Relaxed surfaces of TaSe3 (P21/m)

Miller indices refer to the conventional cell with roughly a = 10.1 Å, b = 3.5 Å, c = 10.8 Å, beta = 108.2°. A slab's termination, or an adsorbate's site, needn't be the most stable one. Unless it was free, the lattice is the bulk crystal's, which may come from another functional.

A (10-1) slab with Cl added as an adsorbate (ClSe24Ta8), relaxed in r2SCAN+rVV10 with the first 16 atoms held:
33
Lattice="7.0201 0 0 0 12.2046 0 0 0 21.8033" pbc="T T F"
Se 0.878 1.473 6.192
Se 4.388 1.473 6.192
Se 0.878 4.035 6.635
Se 4.388 4.035 6.635
Se 0.878 6.574 7.36
Se 4.388 6.574 7.36
Ta 2.633 2.455 7.848
Ta 6.143 2.455 7.848
Se 2.633 11.943 8.251
Se 6.143 11.943 8.251
Se 0.878 9.258 8.359
Se 4.388 9.258 8.359
Ta 2.633 7.435 9.129
Ta 6.143 7.435 9.129
Se 2.633 4.641 9.522
Se 6.143 4.641 9.522
Se 0.878 1.994 9.788
Se 4.387 1.994 9.788
Ta 0.836 11.432 10.153
Ta 4.429 11.432 10.153
Se 6.143 9.588 10.935
Se 0.9 6.933 11.016
Se 4.365 6.933 11.016
Se 2.633 9.819 11.229
Ta 0.883 4.238 11.462
Ta 4.382 4.238 11.462
Se 6.143 0.099 11.947
Se 2.633 12.112 11.998
Se 2.633 2.664 12.592
Se 6.143 2.685 12.697
Se 6.143 5.205 13.139
Se 2.633 5.115 13.332
Cl 2.633 7.396 13.819

A (10-1) slab with Cl added as an adsorbate (ClSe24Ta8), relaxed in r2SCAN+rVV10 with the first 16 atoms held:
33
Lattice="7.0201 0 0 0 12.2046 0 0 0 21.8033" pbc="T T F"
Se 0.878 1.473 6.192
Se 4.388 1.473 6.192
Se 0.878 4.035 6.635
Se 4.388 4.035 6.635
Se 0.878 6.574 7.36
Se 4.388 6.574 7.36
Ta 2.633 2.455 7.848
Ta 6.143 2.455 7.848
Se 2.633 11.943 8.251
Se 6.143 11.943 8.251
Se 0.878 9.258 8.359
Se 4.388 9.258 8.359
Ta 2.633 7.435 9.129
Ta 6.143 7.435 9.129
Se 2.633 4.641 9.522
Se 6.143 4.641 9.522
Se 0.884 1.974 9.774
Se 4.381 1.974 9.774
Ta 0.9 11.404 10.164
Ta 4.365 11.404 10.164
Se 2.633 9.56 10.925
Se 0.869 6.888 11.048
Se 4.396 6.888 11.048
Se 6.143 9.666 11.039
Ta 0.874 4.158 11.446
Ta 4.391 4.158 11.446
Se 2.633 0.046 11.942
Se 6.143 0.053 11.958
Se 6.143 2.516 12.58
Se 2.633 2.614 12.711
Se 2.633 5.108 13.149
Se 6.143 5.381 13.07
Cl 6.143 4.542 15.183

A (10-1) slab with Cl added as an adsorbate (ClSe24Ta8), relaxed in HSE06+D4 with the first 16 atoms held:
33
Lattice="7.0201 0 0 0 12.2046 0 0 0 21.8033" pbc="T T F"
Se 0.878 1.473 6.192
Se 4.388 1.473 6.192
Se 0.878 4.035 6.635
Se 4.388 4.035 6.635
Se 0.878 6.574 7.36
Se 4.388 6.574 7.36
Ta 2.633 2.455 7.848
Ta 6.143 2.455 7.848
Se 2.633 11.943 8.251
Se 6.143 11.943 8.251
Se 0.878 9.258 8.359
Se 4.388 9.258 8.359
Ta 2.633 7.435 9.129
Ta 6.143 7.435 9.129
Se 2.633 4.641 9.522
Se 6.143 4.641 9.522
Se 0.877 1.994 9.774
Se 4.388 1.994 9.774
Ta 0.833 11.427 10.137
Ta 4.433 11.427 10.137
Se 6.143 9.574 10.899
Se 0.898 6.919 11.003
Se 4.367 6.919 11.003
Se 2.633 9.824 11.192
Ta 0.888 4.23 11.432
Ta 4.377 4.23 11.432
Se 6.143 0.103 11.905
Se 2.633 12.103 11.966
Se 2.633 2.65 12.542
Se 6.143 2.697 12.668
Se 6.143 5.164 13.114
Se 2.633 5.097 13.295
Cl 2.633 7.351 13.766

A (10-1) slab with O added as an adsorbate (OSe24Ta8), relaxed in RPBE with the first 16 atoms held:
33
Lattice="7.0201 0 0 0 12.2046 0 0 0 21.8603" pbc="T T F"
Se 0.878 1.445 6.141
Se 4.388 1.445 6.141
Se 0.878 4.038 6.589
Se 4.388 4.038 6.589
Se 0.878 6.593 7.326
Se 4.388 6.593 7.326
Ta 2.633 2.449 7.833
Ta 6.143 2.449 7.833
Se 2.633 11.936 8.257
Se 6.143 11.936 8.257
Se 0.878 9.275 8.365
Se 4.388 9.275 8.365
Ta 2.633 7.429 9.142
Ta 6.143 7.429 9.142
Se 2.633 4.645 9.552
Se 6.143 4.645 9.552
Se 0.877 1.985 9.81
Se 4.387 1.956 9.822
Ta 0.879 11.372 10.199
Ta 4.387 11.354 10.229
Se 2.642 9.531 10.995
Se 6.131 9.531 10.992
Se 0.876 6.893 11.091
Se 4.388 6.89 11.118
Ta 0.88 4.191 11.511
Ta 4.388 4.185 11.532
O 0.877 11.965 11.893
Se 3.213 0.025 12.526
Se 5.552 0.02 12.528
Se 2.675 2.666 12.877
Se 6.11 2.661 12.872
Se 2.606 5.208 13.21
Se 6.171 5.2 13.212

A (10-1) slab with CO added as an adsorbate (COSe24Ta8), relaxed in RPBE with the first 16 atoms held:
34
Lattice="7.0201 0 0 0 12.2046 0 0 0 21.8603" pbc="T T F"
Se 0.878 1.445 6.141
Se 4.388 1.445 6.141
Se 0.878 4.038 6.589
Se 4.388 4.038 6.589
Se 0.878 6.593 7.326
Se 4.388 6.593 7.326
Ta 2.633 2.449 7.833
Ta 6.143 2.449 7.833
Se 2.633 11.936 8.257
Se 6.143 11.936 8.257
Se 0.878 9.275 8.365
Se 4.388 9.275 8.365
Ta 2.633 7.429 9.142
Ta 6.143 7.429 9.142
Se 2.633 4.645 9.552
Se 6.143 4.645 9.552
Se 0.878 1.964 9.807
Se 4.387 1.964 9.806
Ta 0.877 11.382 10.22
Ta 4.388 11.381 10.22
Se 2.633 9.533 10.997
Se 6.143 9.533 10.997
Se 0.878 6.879 11.105
Se 4.388 6.879 11.105
Ta 0.878 4.16 11.527
Ta 4.388 4.161 11.527
Se 2.633 0.017 12.033
Se 6.143 0.017 12.033
Se 2.633 2.573 12.771
Se 6.142 2.573 12.771
Se 2.633 5.16 13.223
Se 6.143 5.16 13.223
O 0.926 0.221 16.161
C 0.869 11.555 16.895
